Relaxed structures: Fm-3m Cu(100) on Pm-3m K3OI(100)

4 cells of Cu(100) on 1 of K3OI(100), with [01-1] along [010]; the film is strained by +4.2% and +4.2% in the plane and −6.4% along its normal. The learned potential PET-MAD placed the film on the substrate, for up to three pairs of terminations. DFT then relaxed up to 6 Å on each side of the interface, with the rest of the substrate held and the rest of the film rigid, and the same atoms of each slab alone.

The interface (28 Cu, 4 I, 12 K and 4 O atoms), relaxed in r2SCAN+rVV10:
48
Lattice="5.2581 0 0 0 5.2581 0 0 0 44.8" pbc="T T F"
K 2.632 2.629 7.062
I 5.254 0.002 7.152
K 0.012 2.636 9.647
O 2.634 2.631 9.589
K 2.624 0.001 9.651
I 0 0 12.245
K 2.629 2.629 12.245
K 2.629 0 14.874
K 0 2.629 14.874
O 2.629 2.629 14.874
I 0 0 17.503
K 2.629 2.629 17.503
K 2.629 0 20.132
K 0 2.629 20.132
O 2.629 2.629 20.132
I 5.256 5.246 22.649
K 2.635 2.61 22.751
K 0.012 2.622 25.232
K 2.604 5.228 25.235
O 2.652 2.587 25.43
Cu 2.68 2.558 27.384
Cu 0.093 5.144 27.949
Cu 0.088 2.503 28
Cu 2.736 5.147 28.001
Cu 1.454 1.241 29.51
Cu 3.995 1.243 29.516
Cu 1.451 3.786 29.507
Cu 3.997 3.783 29.512
Cu 0.096 2.513 31.204
Cu 2.723 2.514 31.238
Cu 0.096 5.142 31.172
Cu 2.724 5.141 31.204
Cu 1.41 1.198 32.887
Cu 4.039 1.198 32.887
Cu 1.41 3.828 32.887
Cu 4.039 3.828 32.887
Cu 0.095 2.513 34.527
Cu 2.724 2.513 34.527
Cu 0.095 5.143 34.527
Cu 2.724 5.143 34.527
Cu 1.409 1.198 36.203
Cu 4.038 1.198 36.203
Cu 1.409 3.827 36.203
Cu 4.038 3.827 36.203
Cu 0.095 2.513 37.812
Cu 2.724 2.513 37.812
Cu 0.095 5.142 37.812
Cu 2.724 5.142 37.812

The strained slab of Fm-3m Cu(100) alone (28 Cu atoms), relaxed in r2SCAN+rVV10:
28
Lattice="5.2581 0 0 0 5.2581 0 0 0 23.04" pbc="T T F"
Cu 0.098 2.506 6.509
Cu 2.727 2.506 6.509
Cu 0.098 5.136 6.509
Cu 2.727 5.136 6.509
Cu 1.413 1.192 8.131
Cu 4.042 1.192 8.131
Cu 1.413 3.821 8.131
Cu 4.042 3.821 8.131
Cu 0.098 2.506 9.833
Cu 2.727 2.506 9.833
Cu 0.098 5.136 9.833
Cu 2.727 5.136 9.833
Cu 1.413 1.192 11.518
Cu 4.042 1.192 11.518
Cu 1.413 3.821 11.518
Cu 4.042 3.821 11.518
Cu 0.098 2.507 13.158
Cu 2.727 2.507 13.158
Cu 0.098 5.136 13.158
Cu 2.727 5.136 13.158
Cu 1.412 1.191 14.834
Cu 4.041 1.191 14.834
Cu 1.412 3.82 14.834
Cu 4.041 3.82 14.834
Cu 0.098 2.506 16.443
Cu 2.727 2.506 16.443
Cu 0.098 5.135 16.443
Cu 2.727 5.135 16.443

The interface (28 Cu, 4 I, 12 K and 4 O atoms), relaxed in r2SCAN+rVV10:
48
Lattice="5.2581 0 0 0 5.2581 0 0 0 44.8" pbc="T T F"
K 2.631 0.004 6.885
K 0.005 2.63 6.889
O 2.628 2.628 7.021
I 5.256 5.254 9.528
K 2.623 2.627 9.596
K 2.629 0 12.206
K 0 2.629 12.206
O 2.629 2.629 12.206
I 0 0 14.835
K 2.629 2.629 14.835
K 2.629 0 17.464
K 0 2.629 17.464
O 2.629 2.629 17.464
I 0 0 20.093
K 2.629 2.629 20.093
K 2.617 0.003 22.699
O 2.618 2.632 22.691
K 5.248 2.632 22.696
I 5.232 0.004 25.212
K 2.623 2.637 25.22
Cu 4.307 5.244 27.979
Cu 4.317 2.615 28.138
Cu 1.688 5.244 28.058
Cu 1.684 2.614 28.189
Cu 0.356 1.269 29.725
Cu 3.016 1.262 29.706
Cu 0.356 3.961 29.724
Cu 3.016 3.968 29.705
Cu 1.692 2.615 31.393
Cu 4.306 2.615 31.407
Cu 1.686 5.244 31.423
Cu 4.313 5.244 31.433
Cu 0.37 1.3 33.091
Cu 2.999 1.3 33.091
Cu 0.37 3.929 33.091
Cu 2.999 3.929 33.091
Cu 1.684 2.615 34.731
Cu 4.313 2.615 34.731
Cu 1.684 5.244 34.731
Cu 4.313 5.244 34.731
Cu 0.369 1.299 36.407
Cu 2.998 1.299 36.407
Cu 0.369 3.928 36.407
Cu 2.998 3.928 36.407
Cu 1.684 2.614 38.016
Cu 4.313 2.614 38.016
Cu 1.684 5.243 38.016
Cu 4.313 5.243 38.016

The slab of Pm-3m K3OI(100) alone (4 I, 12 K and 4 O atoms), relaxed in r2SCAN+rVV10:
20
Lattice="5.2581 0 0 0 5.2581 0 0 0 32" pbc="T T F"
K 2.631 0.004 6.812
K 0.005 2.63 6.816
O 2.628 2.628 6.948
K 2.623 2.627 9.524
I 5.256 5.254 9.455
K 2.629 0 12.133
K 0 2.629 12.133
O 2.629 2.629 12.133
I 0 0 14.762
K 2.629 2.629 14.762
K 2.629 0 17.391
K 0 2.629 17.391
O 2.629 2.629 17.391
I 0 0 20.02
K 2.629 2.629 20.02
K 2.628 0.001 22.614
K 0.005 2.627 22.608
O 2.632 2.63 22.667
I 0 5.257 25.113
K 2.632 2.631 25.188
